Relaxed structures from a DFT study of the Σ59 (7-13)[11-2] symmetric tilt grain boundary in diamond-cubic Ge

They can include metastable forms and reference structures, such as a clean host or a free molecule. Learned potentials proposed many of the starting structures, and made any amorphous part.

One form of the boundary (Ge80), relaxed in r2SCAN:
80
Lattice="6.9525 0 0 1.1587 8.9005 0 0 0 29.708" pbc="T T T"
Ge 5.994 8.705 0.432
Ge 1.337 3.008 0.688
Ge 3.652 3.551 1.324
Ge 7.154 6.735 1.334
Ge 2.493 7.367 1.965
Ge 4.844 1.568 2.15
Ge 7.128 2.254 2.718
Ge 3.629 5.415 2.943
Ge 5.991 5.977 3.378
Ge 1.371 0.306 3.587
Ge 3.707 0.782 4.172
Ge 7.077 4.039 4.417
Ge 2.426 4.629 4.964
Ge 6.105 7.727 5.077
Ge 1.424 8.48 5.617
Ge 3.659 2.654 5.75
Ge 5.901 3.318 6.493
Ge 2.538 6.521 6.555
Ge 4.924 6.842 7.046
Ge 7.089 1.392 7.322
Ge 2.473 1.949 7.727
Ge 5.406 4.756 8.468
Ge 4.258 8.591 8.539
Ge 2.184 7.301 8.914
Ge 3.317 3.611 9.381
Ge 6.68 0.372 9.55
Ge 2.113 5.465 10.444
Ge 5.63 8.886 10.448
Ge 6.676 5.013 10.706
Ge 3.359 1.979 11.236
Ge 0.989 1.267 11.521
Ge 5.595 6.917 11.866
Ge 6.718 3.21 12.44
Ge 3.278 6.327 12.437
Ge 2.121 8.351 13.234
Ge 4.469 2.67 13.253
Ge 6.78 7.702 13.878
Ge 3.293 4.601 14.164
Ge 0.947 3.967 14.508
Ge 4.455 0.774 14.797
Ge 2.118 0.195 15.286
Ge 6.775 5.892 15.542
Ge 0.957 2.165 16.188
Ge 4.459 5.349 16.178
Ge 5.618 1.533 16.819
Ge 3.267 7.333 17.004
Ge 0.984 6.647 17.572
Ge 4.482 3.485 17.797
Ge 2.121 2.923 18.232
Ge 6.741 8.595 18.441
Ge 4.404 8.118 19.026
Ge 1.034 4.861 19.271
Ge 5.685 4.271 19.818
Ge 2.006 1.174 19.931
Ge 6.687 0.421 20.471
Ge 4.453 6.247 20.604
Ge 2.21 5.583 21.347
Ge 5.573 2.379 21.409
Ge 3.188 2.059 21.9
Ge 1.023 7.509 22.176
Ge 5.638 6.951 22.581
Ge 2.705 4.144 23.322
Ge 3.853 0.309 23.393
Ge 5.927 1.6 23.768
Ge 4.795 5.289 24.235
Ge 1.431 8.528 24.404
Ge 2.481 0.015 25.302
Ge 5.998 3.435 25.298
Ge 1.435 3.887 25.56
Ge 4.752 6.921 26.09
Ge 7.122 7.633 26.375
Ge 2.516 1.983 26.72
Ge 4.833 2.573 27.291
Ge 1.394 5.691 27.294
Ge 5.99 0.549 28.088
Ge 3.642 6.23 28.107
Ge 1.332 1.198 28.732
Ge 4.818 4.3 29.018
Ge 7.165 4.934 29.362
Ge 3.656 8.126 29.651

One form of the boundary (Ge168), relaxed in r2SCAN:
168
Lattice="8.1112 8.9005 0 -5.7937 8.9005 0 0 0 31.4737" pbc="T T T"
Ge -0.017 0.902 0.089
Ge 1.172 9.841 0.105
Ge -3.504 10.465 0.607
Ge 3.49 10.435 0.669
Ge 0.033 13.549 0.739
Ge -1.15 4.621 0.899
Ge -2.279 8.52 1.443
Ge 1.152 5.283 1.453
Ge 4.633 8.436 1.51
Ge 2.301 14.175 1.478
Ge 6.915 9.035 2.147
Ge -0.005 9.102 2.174
Ge 2.293 3.292 2.347
Ge 3.454 12.187 2.403
Ge -1.103 12.741 2.719
Ge -2.345 3.895 2.952
Ge 1.148 7.142 3.099
Ge 2.349 16.028 3.102
Ge 3.49 7.68 3.516
Ge -3.393 7.816 3.453
Ge 6.807 10.765 3.925
Ge 0.021 10.886 3.921
Ge 0.987 2.491 4.315
Ge 4.675 5.699 4.251
Ge -2.221 5.887 4.399
Ge 2.395 11.33 4.482
Ge 1.091 15.165 5.036
Ge 0.015 6.459 5.194
Ge -3.46 9.56 5.187
Ge 3.551 9.267 5.365
Ge 1.132 4.357 5.871
Ge -1.493 10.936 5.929
Ge 2.371 13.313 5.922
Ge 3.584 4.442 5.966
Ge 5.849 9.86 6.121
Ge -3.668 5.719 6.298
Ge 7.083 7.835 6.917
Ge -4.382 8.117 6.946
Ge 2.57 8.117 7.324
Ge 0.13 7.835 7.353
Ge 3.284 5.719 7.971
Ge -1.103 9.86 8.149
Ge 1.213 4.412 8.348
Ge 5.46 10.936 8.341
Ge 4.743 13.343 8.304
Ge 2.291 13.257 8.399
Ge -3.401 9.267 8.905
Ge 3.492 9.56 9.083
Ge 1.174 15.36 9.076
Ge -0.068 6.264 9.233
Ge 1.237 2.429 9.788
Ge 4.731 5.887 9.87
Ge -2.278 5.699 10.019
Ge 2.146 11.391 9.955
Ge -1.137 1.986 10.349
Ge -0.145 10.765 10.345
Ge -3.463 7.68 10.753
Ge 3.559 7.816 10.817
Ge 1.191 7.128 11.168
Ge 2.306 16.043 11.171
Ge -1.186 12.796 11.318
Ge -2.262 3.84 11.551
Ge 2.296 3.286 11.867
Ge 3.451 12.193 11.923
Ge -0.038 9.035 12.123
Ge 6.947 9.102 12.096
Ge 1.143 5.275 12.791
Ge -2.319 8.436 12.76
Ge 4.674 8.52 12.827
Ge 2.311 14.184 12.817
Ge 0.008 13.522 13.371
Ge -1.126 4.649 13.531
Ge -3.462 10.435 13.601
Ge 3.449 10.465 13.663
Ge 0.013 0.941 14.165
Ge 1.142 9.802 14.181
Ge 4.656 6.585 14.33
Ge -2.327 6.605 14.388
Ge 2.302 6.034 14.817
Ge 3.456 14.925 14.892
Ge 0.021 11.777 15.115
Ge -1.143 2.867 15.19
Ge -2.308 11.196 15.619
Ge 4.614 11.216 15.677
Ge 1.146 7.96 15.842
Ge 2.334 16.899 15.826
Ge 5.821 7.336 16.344
Ge -1.173 7.366 16.406
Ge 2.284 4.252 16.476
Ge 3.468 13.18 16.636
Ge 0.016 3.626 17.215
Ge 4.596 9.281 17.18
Ge -2.316 9.365 17.247
Ge 1.165 12.518 17.189
Ge 2.322 8.699 17.911
Ge -4.597 8.766 17.884
Ge -1.137 5.614 18.14
Ge 0.025 14.509 18.084
Ge 3.42 5.06 18.456
Ge 4.663 13.906 18.689
Ge -0.032 1.773 18.839
Ge 1.17 10.659 18.835
Ge 5.711 9.985 19.189
Ge -1.172 10.121 19.253
Ge 2.296 6.915 19.658
Ge -4.49 7.036 19.662
Ge -2.357 12.102 19.987
Ge 4.539 11.914 20.136
Ge 1.33 15.31 20.052
Ge -0.078 6.471 20.219
Ge 1.227 2.636 20.773
Ge 5.778 8.241 20.924
Ge 2.302 11.342 20.931
Ge -1.234 8.534 21.102
Ge 1.186 13.444 21.608
Ge -0.054 4.488 21.659
Ge 3.81 6.865 21.666
Ge -1.267 13.359 21.702
Ge -3.532 7.941 21.858
Ge 5.986 12.082 22.035
Ge 6.7 9.684 22.683
Ge -4.765 9.966 22.654
Ge -0.253 9.684 23.061
Ge 2.187 9.966 23.09
Ge -0.967 12.082 23.708
Ge 3.42 7.941 23.886
Ge -2.426 4.458 24.041
Ge 0.027 4.544 24.136
Ge -3.142 6.865 24.078
Ge 1.105 13.389 24.084
Ge 5.718 8.534 24.642
Ge 1.144 2.441 24.813
Ge -1.175 8.241 24.819
Ge 2.385 11.537 24.97
Ge 1.081 15.372 25.525
Ge -2.413 11.914 25.607
Ge 0.171 6.41 25.692
Ge 4.595 12.102 25.756
Ge 2.463 7.036 26.081
Ge 3.455 15.815 26.086
Ge 5.78 10.121 26.49
Ge -1.241 9.985 26.554
Ge 0.011 1.758 26.908
Ge 1.127 10.673 26.905
Ge 3.504 5.005 27.055
Ge 4.579 13.961 27.287
Ge 0.022 14.515 27.604
Ge -1.134 5.608 27.659
Ge -4.63 8.699 27.833
Ge 2.355 8.766 27.86
Ge 4.637 9.365 28.497
Ge 1.175 12.526 28.528
Ge 0.006 3.617 28.554
Ge -2.356 9.281 28.564
Ge 2.309 4.279 29.108
Ge 5.78 7.366 29.338
Ge 3.443 13.152 29.268
Ge -1.131 7.336 29.399
Ge 1.175 7.999 29.917
Ge 2.304 16.86 29.902
Ge -2.338 11.216 30.067
Ge 4.645 11.196 30.125
Ge -1.138 2.876 30.629
Ge 0.016 11.767 30.553
Ge 2.297 6.024 30.851
Ge 3.46 14.934 30.927
Ge -2.297 6.585 31.414
Ge 4.625 6.605 31.355

One form of the boundary (Ge84), relaxed in r2SCAN:
84
Lattice="6.9525 0 0 1.1587 8.9005 0 0 0 31.4691" pbc="T T T"
Ge 6.284 8.708 0.505
Ge 1.667 2.893 0.762
Ge 3.981 3.508 1.294
Ge 7.434 6.743 1.474
Ge 2.835 7.292 1.955
Ge 5.12 1.55 2.25
Ge 0.494 2.136 2.756
Ge 3.975 5.351 2.953
Ge 6.284 5.987 3.512
Ge 1.691 0.185 3.604
Ge 3.962 0.814 4.322
Ge 7.451 3.989 4.356
Ge 2.782 4.58 4.999
Ge 6.259 7.731 5.254
Ge 1.691 8.342 5.589
Ge 3.995 2.677 5.986
Ge 6.359 3.269 6.41
Ge 2.692 6.389 6.681
Ge 0.63 1.288 7.177
Ge 4.986 6.866 7.245
Ge 2.831 1.957 8.054
Ge 6.314 4.984 8.175
Ge 1.327 6.445 8.784
Ge 5.139 8.778 8.761
Ge 7.591 8.864 8.812
Ge 5.478 3.664 10.13
Ge 3.038 3.395 10.187
Ge 6.208 1.263 10.811
Ge 1.869 5.45 11.009
Ge 4.128 0.004 11.232
Ge 6.537 4.962 11.895
Ge 2.885 1.878 12.101
Ge 5.353 6.961 12.707
Ge 0.635 1.391 12.773
Ge 2.989 6.37 13.12
Ge 6.47 3.326 13.701
Ge 4.124 2.696 14.059
Ge 1.811 8.304 14.188
Ge 6.442 7.752 14.77
Ge 2.963 4.659 14.954
Ge 4.127 0.843 15.662
Ge 0.69 4.061 15.665
Ge 1.827 0.193 16.24
Ge 6.444 6.008 16.497
Ge 4.13 5.393 17.028
Ge 0.678 2.158 17.208
Ge 5.276 1.609 17.689
Ge 2.991 7.35 17.984
Ge 7.617 6.765 18.491
Ge 4.136 3.549 18.687
Ge 1.828 2.913 19.247
Ge 6.42 8.716 19.339
Ge 0.66 4.911 20.091
Ge 4.149 8.086 20.056
Ge 5.33 4.32 20.734
Ge 1.852 1.17 20.988
Ge 6.42 0.558 21.323
Ge 4.116 6.224 21.721
Ge 1.753 5.632 22.145
Ge 5.419 2.511 22.415
Ge 7.481 7.613 22.912
Ge 3.125 2.034 22.98
Ge 5.28 6.944 23.789
Ge 1.797 3.916 23.909
Ge 0.52 0.037 24.547
Ge 2.973 0.122 24.496
Ge 6.784 2.455 24.518
Ge 2.633 5.237 25.865
Ge 5.073 5.505 25.922
Ge 1.903 7.638 26.545
Ge 6.243 3.451 26.743
Ge 3.984 8.897 26.966
Ge 1.574 3.939 27.63
Ge 5.227 7.023 27.835
Ge 2.758 1.94 28.442
Ge 7.476 7.51 28.507
Ge 5.122 2.531 28.855
Ge 1.641 5.575 29.435
Ge 3.988 6.205 29.794
Ge 6.301 0.597 29.922
Ge 1.67 1.148 30.505
Ge 5.149 4.242 30.689
Ge 7.421 4.839 31.399
Ge 3.984 8.057 31.397

One form of the boundary (Ge84), relaxed in r2SCAN:
84
Lattice="6.9525 0 0 1.1587 8.9005 0 0 0 30.9237" pbc="T T T"
Ge 2.833 0.036 0.044
Ge 5.135 0.676 0.62
Ge 1.685 3.825 0.813
Ge 3.99 4.481 1.359
Ge 7.417 7.639 1.629
Ge 2.824 8.172 2.063
Ge 5.179 2.528 2.217
Ge 0.546 3.051 2.854
Ge 3.94 6.252 3.106
Ge 1.742 1.04 3.722
Ge 6.235 6.887 3.668
Ge 4.033 1.762 4.202
Ge 7.478 4.929 4.458
Ge 2.799 5.488 5.2
Ge 6.321 8.777 5.256
Ge 0.586 0.167 5.723
Ge 3.987 3.495 5.925
Ge 6.314 4.062 6.379
Ge 0.579 2.085 7.136
Ge 2.509 7.063 7.139
Ge 4.324 0.335 7.545
Ge 2.864 2.303 7.752
Ge 6.004 5.343 8.409
Ge 4.539 7.276 8.552
Ge 6.106 1.374 8.899
Ge 1.149 6.386 9.163
Ge 5.371 3.48 9.892
Ge 3.042 2.92 10.135
Ge 7.527 8.443 10.431
Ge 5.162 7.893 10.905
Ge 1.825 4.836 11.016
Ge 2.921 1.021 11.743
Ge 6.559 4.171 11.843
Ge 0.643 0.359 12.4
Ge 5.285 6.122 12.613
Ge 2.973 5.515 13.11
Ge 6.458 2.302 13.405
Ge 4.093 1.735 13.803
Ge 1.826 7.47 14.061
Ge 6.45 6.905 14.62
Ge 2.948 3.675 14.771
Ge 0.661 3.076 15.433
Ge 5.279 8.864 15.506
Ge 2.976 8.225 16.082
Ge 6.426 5.076 16.275
Ge 4.121 4.419 16.821
Ge 0.694 1.261 17.091
Ge 5.287 0.729 17.525
Ge 2.932 6.373 17.679
Ge 7.565 5.85 18.316
Ge 4.171 2.648 18.568
Ge 1.876 2.014 19.13
Ge 6.369 7.861 19.184
Ge 4.079 7.138 19.664
Ge 0.633 3.972 19.92
Ge 1.79 0.123 20.718
Ge 5.312 3.412 20.662
Ge 7.525 8.733 21.185
Ge 4.124 5.405 21.387
Ge 1.797 4.838 21.841
Ge 5.602 1.837 22.601
Ge 7.532 6.816 22.598
Ge 3.787 8.566 23.007
Ge 5.248 6.597 23.214
Ge 2.107 3.558 23.871
Ge 3.573 1.624 24.014
Ge 2.005 7.527 24.361
Ge 6.962 2.515 24.625
Ge 2.741 5.42 25.354
Ge 5.069 5.98 25.597
Ge 0.584 0.457 25.893
Ge 2.949 1.008 26.367
Ge 6.286 4.064 26.478
Ge 5.191 7.88 27.205
Ge 1.552 4.73 27.305
Ge 7.468 8.541 27.862
Ge 2.826 2.778 28.075
Ge 5.138 3.385 28.572
Ge 1.653 6.599 28.867
Ge 4.018 7.165 29.265
Ge 6.285 1.43 29.523
Ge 1.661 1.996 30.082
Ge 5.163 5.226 30.233
Ge 7.45 5.825 30.895

The cleaved cell (Ge80, net moment 0.3 μB), relaxed in r2SCAN:
80
Lattice="6.9525 0 0 1.1587 8.9005 0 0 0 42.708" pbc="T T F"
Ge 1.36 2.364 6.873
Ge 2.399 0.067 7.327
Ge 1.662 7.465 7.39
Ge 5.865 3.358 7.718
Ge 3.16 3.524 8.267
Ge 6.734 0.838 8.592
Ge 4.321 0.011 8.997
Ge 2.129 5.667 9.122
Ge 6.771 4.857 9.623
Ge 3.23 1.925 10.147
Ge 5.601 6.912 10.532
Ge 0.925 1.273 10.707
Ge 3.275 6.35 11.205
Ge 6.768 3.276 11.527
Ge 4.462 2.652 12.114
Ge 2.116 8.283 12.221
Ge 6.73 7.666 12.671
Ge 3.299 4.622 12.989
Ge 0.987 3.999 13.53
Ge 4.459 0.758 13.666
Ge 2.135 0.171 14.231
Ge 6.76 5.932 14.441
Ge 4.458 5.337 15.042
Ge 0.989 2.156 15.14
Ge 5.631 1.518 15.699
Ge 3.288 7.316 15.933
Ge 0.988 6.669 16.471
Ge 4.494 3.479 16.679
Ge 2.146 2.905 17.171
Ge 6.761 8.61 17.359
Ge 4.433 8.101 17.95
Ge 1.049 4.866 18.166
Ge 5.703 4.258 18.711
Ge 2.035 1.16 18.867
Ge 6.711 0.421 19.393
Ge 4.476 6.235 19.522
Ge 2.227 5.58 20.249
Ge 5.604 2.384 20.326
Ge 3.218 2.054 20.823
Ge 1.044 7.502 21.094
Ge 5.661 6.947 21.497
Ge 2.728 4.146 22.229
Ge 3.887 0.306 22.312
Ge 5.961 1.594 22.69
Ge 4.82 5.282 23.146
Ge 1.464 8.52 23.329
Ge 2.517 0.003 24.221
Ge 6.034 3.436 24.209
Ge 1.468 3.89 24.473
Ge 4.788 6.907 25.01
Ge 7.153 7.628 25.307
Ge 2.551 1.981 25.624
Ge 4.866 2.57 26.193
Ge 1.426 5.681 26.228
Ge 6.018 0.555 27.013
Ge 3.677 6.223 27.031
Ge 1.366 1.197 27.632
Ge 4.855 4.285 27.932
Ge 7.193 4.916 28.3
Ge 3.69 8.132 28.559
Ge 6.014 8.723 29.071
Ge 1.382 2.98 29.321
Ge 3.702 3.529 29.95
Ge 7.178 6.753 29.948
Ge 2.517 7.359 30.566
Ge 4.873 1.555 30.836
Ge 7.172 2.208 31.347
Ge 3.681 5.425 31.528
Ge 6.031 6.05 32.007
Ge 1.411 0.233 32.247
Ge 3.718 0.795 32.894
Ge 7.006 4.023 32.98
Ge 2.4 4.638 33.517
Ge 6.067 7.707 33.87
Ge 1.489 8.581 34.416
Ge 3.366 2.621 34.545
Ge 3.04 6.622 34.811
Ge 5.738 3.633 35.112
Ge 0.848 1.931 35.645
Ge 5.246 6.238 35.835

The cleaved cell (Ge80, net moment 1.7 μB), relaxed in r2SCAN with forces of up to 0.11 eV/Å left:
80
Lattice="6.9525 0 0 1.1587 8.9005 0 0 0 42.708" pbc="T T F"
Ge 4.082 6.466 6.819
Ge 6.422 2.144 7.211
Ge 1.883 2.011 7.743
Ge 4.399 8.741 7.798
Ge 5.469 4.393 8.28
Ge 2.226 7.314 8.364
Ge 3.286 3.551 9.144
Ge 6.895 0.514 9.216
Ge 5.67 8.885 9.886
Ge 2.071 5.515 10.022
Ge 6.653 4.963 10.423
Ge 3.373 1.88 10.923
Ge 1.029 1.215 11.332
Ge 5.61 6.948 11.433
Ge 3.285 6.344 12.039
Ge 6.779 3.205 12.174
Ge 4.508 2.635 12.917
Ge 2.124 8.301 12.971
Ge 6.749 7.699 13.513
Ge 3.325 4.597 13.778
Ge 0.99 3.959 14.22
Ge 4.471 0.765 14.485
Ge 2.136 0.177 14.999
Ge 6.782 5.891 15.196
Ge 4.473 5.33 15.828
Ge 0.984 2.157 15.891
Ge 5.636 1.529 16.504
Ge 3.292 7.308 16.693
Ge 0.994 6.644 17.238
Ge 4.496 3.481 17.471
Ge 2.14 2.911 17.933
Ge 6.764 8.589 18.125
Ge 4.428 8.097 18.718
Ge 1.049 4.86 18.948
Ge 5.7 4.265 19.496
Ge 2.027 1.157 19.624
Ge 6.704 0.412 20.162
Ge 4.467 6.235 20.3
Ge 2.22 5.577 21.036
Ge 5.598 2.38 21.092
Ge 3.209 2.053 21.586
Ge 1.033 7.501 21.871
Ge 5.65 6.945 22.277
Ge 2.718 4.136 23.012
Ge 3.873 0.307 23.077
Ge 5.947 1.601 23.451
Ge 4.807 5.28 23.932
Ge 1.445 8.529 24.101
Ge 2.5 0.014 24.982
Ge 6.022 3.425 24.99
Ge 1.455 3.892 25.264
Ge 4.764 6.921 25.781
Ge 7.132 7.634 26.073
Ge 2.541 1.975 26.403
Ge 4.856 2.56 26.98
Ge 1.399 5.698 27.009
Ge 6.007 0.532 27.806
Ge 3.654 6.246 27.803
Ge 1.355 1.181 28.408
Ge 4.83 4.306 28.682
Ge 7.16 4.944 29.08
Ge 3.687 8.128 29.371
Ge 6.028 8.694 29.893
Ge 1.337 2.993 30.049
Ge 3.646 3.545 30.661
Ge 7.181 6.711 30.818
Ge 2.521 7.351 31.393
Ge 4.829 1.617 31.57
Ge 7.154 2.286 32.092
Ge 3.705 5.365 32.293
Ge 6.019 5.948 32.9
Ge 1.194 0.254 33.04
Ge 3.55 0.848 33.558
Ge 7.192 3.96 33.922
Ge 2.626 4.816 34.465
Ge 5.671 7.74 34.592
Ge 4.173 2.851 34.848
Ge 8.039 8.76 35.173
Ge 3.153 7.056 35.699
Ge 6.369 2.48 35.889
